Relaxed structures: P63mc CdS(10-10) on P-4m2 CdZnTe2(100) [zincblende (110)]

5 cells of CdS(10-10) on 5 of CdZnTe2(100), with [1-21-3] along [011]; the film is strained by +2.9% and −2.1% in the plane and −0.6% along its normal. The learned potential PET-MAD placed the film on the substrate, for up to three pairs of terminations. DFT then relaxed up to 6 Å on each side of the interface, with the rest of the substrate held and the rest of the film rigid, and the same atoms of each slab alone.

The strained slab of P63mc CdS(10-10) alone (60 Cd and 60 S atoms), relaxed in r2SCAN+rVV10:
120
Lattice="4.4305 6.3806 0 -13.2915 12.7613 0 0 0 33.6" pbc="T T F"
S 0.663 5.933 7.162
S -7.308 7.209 7.16
S -1.107 9.762 7.162
S -9.083 11.038 7.162
S -10.855 14.867 7.162
Cd -3.406 4.242 7.884
Cd 2.796 6.793 7.882
Cd -5.179 8.068 7.888
Cd -6.95 11.897 7.883
Cd -8.722 15.727 7.882
Cd 0.981 3.752 8.368
Cd -0.791 7.579 8.369
Cd -8.767 8.855 8.366
Cd -2.564 11.408 8.366
Cd -10.539 12.685 8.368
S -1.442 2.827 8.494
S -3.215 6.655 8.496
S -4.987 10.483 8.494
S -6.759 14.313 8.493
S -8.532 18.141 8.493
S 1.678 4.097 10.847
S -0.095 7.925 10.847
S -8.07 9.202 10.845
S -1.867 11.754 10.846
S -9.841 13.03 10.846
Cd -2.164 2.483 10.921
Cd -3.938 6.312 10.923
Cd -5.709 10.14 10.922
Cd -7.481 13.969 10.922
Cd -9.253 17.797 10.921
S -0.5 0.929 12.017
S -2.272 4.757 12.017
Cd 0.097 5.69 12.034
S -4.044 8.586 12.017
Cd -1.675 9.519 12.034
Cd -9.65 10.795 12.034
S -5.816 12.414 12.017
Cd -3.448 13.347 12.034
Cd -11.422 14.623 12.034
S -7.588 16.242 12.017
Cd -3.005 4.415 14.423
S 0.831 6.032 14.439
Cd 3.198 6.967 14.423
S -7.144 7.308 14.439
Cd -4.777 8.244 14.423
S -0.941 9.861 14.439
S -8.916 11.137 14.439
Cd -6.549 12.072 14.423
S -10.688 14.965 14.439
Cd -8.321 15.9 14.423
S -1.386 2.843 15.59
Cd 0.983 3.776 15.607
S -3.158 6.671 15.59
Cd -0.789 7.604 15.607
Cd -8.764 8.881 15.607
S -4.93 10.5 15.59
Cd -2.561 11.433 15.607
Cd -10.536 12.709 15.607
S -6.702 14.328 15.59
S -8.475 18.157 15.59
Cd -2.119 2.501 17.996
S 1.717 4.118 18.012
Cd -3.891 6.329 17.996
S -0.055 7.946 18.012
S -8.03 9.222 18.012
Cd -5.663 10.158 17.996
S -1.827 11.775 18.012
S -9.802 13.051 18.012
Cd -7.435 13.986 17.996
Cd -9.207 17.814 17.996
S -0.5 0.929 19.163
S -2.272 4.757 19.163
Cd 0.097 5.69 19.18
S -4.044 8.586 19.163
Cd -1.675 9.519 19.18
Cd -9.65 10.795 19.18
S -5.816 12.414 19.163
Cd -3.448 13.347 19.18
Cd -11.422 14.623 19.18
S -7.588 16.242 19.163
Cd -3.005 4.415 21.569
S 0.831 6.032 21.585
Cd 3.198 6.967 21.569
S -7.144 7.308 21.585
Cd -4.777 8.244 21.569
S -0.941 9.861 21.585
S -8.916 11.137 21.585
Cd -6.549 12.072 21.569
S -10.688 14.965 21.585
Cd -8.321 15.9 21.569
Cd 0.939 3.759 22.679
Cd -0.834 7.587 22.679
Cd -8.809 8.863 22.679
Cd -2.606 11.415 22.679
Cd -10.581 12.692 22.679
S -1.423 2.822 22.76
S -3.195 6.65 22.76
S -4.968 10.479 22.76
S -6.74 14.307 22.76
S -8.512 18.135 22.76
S 1.656 4.101 25.107
S -0.116 7.929 25.107
S -8.091 9.206 25.107
S -1.888 11.758 25.107
S -9.863 13.034 25.107
Cd -2.123 2.473 25.233
Cd -3.895 6.302 25.233
Cd -5.667 10.13 25.233
Cd -7.439 13.959 25.233
Cd -9.211 17.787 25.233
Cd -0.31 5.513 25.72
Cd -2.082 9.341 25.72
Cd -10.057 10.618 25.72
Cd -3.854 13.17 25.72
Cd -11.829 14.446 25.72
S -0.671 0.825 26.44
S -2.443 4.653 26.44
S -4.215 8.482 26.44
S -5.987 12.31 26.44
S -7.759 16.138 26.44

The interface (85 Cd, 60 S, 50 Te and 25 Zn atoms), relaxed in r2SCAN+rVV10:
220
Lattice="4.4305 6.3806 0 -13.2915 12.7613 0 0 0 56" pbc="T T F"
Te -2.219 4.465 7.07
Te 2.211 4.465 7.07
Te -11.08 10.846 7.07
Te -6.65 10.846 7.07
Te -2.219 10.846 7.07
Cd -4.434 5.92 7.789
Cd -0.004 5.92 7.789
Cd -8.865 12.3 7.789
Cd -4.434 12.3 7.789
Cd -8.865 18.681 7.789
Te -0.003 1.747 9.435
Zn -2.218 3.23 9.376
Zn 2.213 3.23 9.376
Te -4.433 8.128 9.435
Te -0.003 8.128 9.435
Zn -6.648 9.61 9.376
Zn -2.218 9.61 9.376
Te -8.864 14.508 9.435
Te -4.433 14.508 9.435
Zn -6.648 15.991 9.376
Cd 0 0 11.639
Te -2.215 4.653 11.639
Te 2.215 4.653 11.639
Cd -4.431 6.381 11.639
Cd 0 6.381 11.639
Te -11.076 11.034 11.639
Te -6.646 11.034 11.639
Te -2.215 11.034 11.639
Cd -8.861 12.761 11.639
Cd -4.43 12.761 11.639
Te 0 1.727 13.854
Zn -2.215 3.19 13.854
Zn 2.215 3.19 13.854
Te -4.43 8.108 13.854
Te 0 8.108 13.854
Zn -6.646 9.571 13.854
Zn -2.215 9.571 13.854
Te -8.861 14.489 13.854
Te -4.431 14.489 13.854
Zn -6.646 15.952 13.854
Cd 0 0 16.07
Te -2.215 4.653 16.07
Te 2.215 4.653 16.07
Cd -4.431 6.381 16.07
Cd 0 6.381 16.07
Te -11.076 11.034 16.07
Te -6.646 11.034 16.07
Te -2.215 11.034 16.07
Cd -8.861 12.761 16.07
Cd -4.43 12.761 16.07
Te 0 1.727 18.285
Zn -2.215 3.19 18.285
Zn 2.215 3.19 18.285
Te -4.43 8.108 18.285
Te 0 8.108 18.285
Zn -6.646 9.571 18.285
Zn -2.215 9.571 18.285
Te -8.861 14.489 18.285
Te -4.431 14.489 18.285
Zn -6.646 15.952 18.285
Cd 0 0 20.5
Te -2.215 4.653 20.5
Te 2.215 4.653 20.5
Cd -4.431 6.381 20.5
Cd 0 6.381 20.5
Te -11.076 11.034 20.5
Te -6.646 11.034 20.5
Te -2.215 11.034 20.5
Cd -8.861 12.761 20.5
Cd -4.43 12.761 20.5
Zn -6.633 15.91 22.648
Te -0.016 1.699 22.745
Zn -2.21 3.179 22.656
Te 0.021 8.11 22.701
Te -4.422 8.17 22.701
Te -4.437 14.444 22.725
Te -8.85 14.478 22.729
Zn -6.68 9.632 22.76
Zn -2.179 9.601 22.756
Zn -11.075 15.943 22.76
Te -2.192 4.84 24.732
Te -10.982 11.195 24.734
Cd -4.644 12.526 24.769
Cd 0.161 6.375 24.908
Cd -4.46 6.512 24.932
Cd -8.963 18.98 24.864
Te -2.203 11.136 24.969
Cd -8.588 12.769 24.955
Te 2.2 4.467 25.107
Te -6.71 10.75 25.103
Zn -2.247 2.902 26.374
Zn -6.729 15.698 26.409
Te -0.118 1.611 27.088
Te 0.083 8.079 27.094
Zn -1.939 9.671 27.131
Te -4.71 14.189 27.094
Te -4.231 8.058 27.336
Te -8.67 14.337 27.296
Zn -11.001 15.51 27.299
Zn -6.718 8.27 27.916
S -1.524 10.193 29.549
S -9.34 11.419 29.57
Cd -5.195 13.281 29.742
S -11.097 15.397 29.769
Cd -0.113 1.556 29.913
S 0.547 6.228 29.854
Cd -3.792 9.128 30.02
S -7.232 7.817 30.134
Cd -7.041 16.895 30.323
Cd -1.653 5.437 30.393
Cd 0.104 8.539 30.716
Cd -9.506 13.654 30.731
S -1.908 3.033 30.94
S -5.307 10.975 30.859
Cd -5.889 5.87 30.999
Cd -7.744 10.167 31.015
S -7.076 14.508 30.979
S -8.863 18.432 31.03
Cd 2.051 4.747 31.134
S -3.547 6.866 31.116
Cd -1.139 3.415 33.338
S -0.423 8.276 33.283
Cd -4.634 11.118 33.326
S -10.154 13.369 33.273
S -8.45 9.525 33.381
S -2.266 12.033 33.394
Cd -12.503 12.44 33.424
Cd -6.378 14.932 33.379
S 1.223 4.359 33.478
Cd -2.754 7.332 33.479
S -0.926 1.203 34.515
S -2.698 5.032 34.515
Cd 1.136 6.651 34.532
Cd -6.839 7.927 34.532
S -4.47 8.86 34.515
Cd -0.636 10.479 34.532
Cd -8.611 11.755 34.532
S -6.242 12.688 34.515
Cd -10.383 15.584 34.532
S -8.014 16.517 34.515
Cd -0.193 1.545 36.921
Cd -1.965 5.374 36.921
S 0.402 6.309 36.937
S -7.573 7.585 36.937
Cd -3.737 9.202 36.921
S -1.37 10.137 36.937
S -9.345 11.414 36.937
Cd -5.509 13.03 36.921
S -11.117 15.242 36.937
Cd -7.282 16.859 36.921
S -1.812 3.117 38.088
Cd 2.022 4.737 38.104
Cd -5.953 6.013 38.104
S -3.584 6.946 38.088
Cd 0.25 8.565 38.104
Cd -7.725 9.841 38.104
S -5.356 10.774 38.088
Cd -9.497 13.67 38.104
S -7.128 14.602 38.088
S -8.901 18.431 38.088
Cd -1.079 3.459 40.493
S 1.288 4.395 40.51
Cd -2.851 7.288 40.493
S -0.484 8.223 40.51
S -8.459 9.499 40.51
Cd -4.623 11.116 40.493
S -2.256 12.052 40.51
Cd -12.598 12.392 40.493
S -10.231 13.328 40.51
Cd -6.396 14.945 40.493
S -0.926 1.203 41.661
S -2.698 5.032 41.661
Cd 1.136 6.651 41.677
Cd -6.839 7.927 41.677
S -4.47 8.86 41.661
Cd -0.636 10.479 41.677
Cd -8.611 11.755 41.677
S -6.242 12.688 41.661
Cd -10.383 15.584 41.677
S -8.014 16.517 41.661
Cd -0.193 1.545 44.066
Cd -1.965 5.374 44.066
S 0.402 6.309 44.083
S -7.573 7.585 44.083
Cd -3.737 9.202 44.066
S -1.37 10.137 44.083
S -9.345 11.414 44.083
Cd -5.509 13.03 44.066
S -11.117 15.242 44.083
Cd -7.282 16.859 44.066
Cd 2.067 4.754 45.177
Cd -5.908 6.03 45.177
Cd 0.294 8.582 45.177
Cd -7.68 9.859 45.177
Cd -9.453 13.687 45.177
S -1.774 3.139 45.258
S -3.547 6.967 45.258
S -5.319 10.795 45.258
S -7.091 14.624 45.258
S -8.863 18.452 45.258
S 1.349 4.412 47.605
S -0.424 8.24 47.605
S -8.399 9.516 47.605
S -2.196 12.069 47.605
S -10.171 13.345 47.605
Cd -1.075 3.487 47.73
Cd -2.847 7.316 47.73
Cd -4.619 11.144 47.73
Cd -12.594 12.42 47.73
Cd -6.392 14.972 47.73
Cd 1.543 6.828 48.218
Cd -6.432 8.104 48.218
Cd -0.23 10.656 48.218
Cd -8.204 11.932 48.218
Cd -9.977 15.761 48.218
S -0.755 1.307 48.938
S -2.527 5.136 48.938
S -4.299 8.964 48.938
S -6.071 12.793 48.938
S -7.844 16.621 48.938
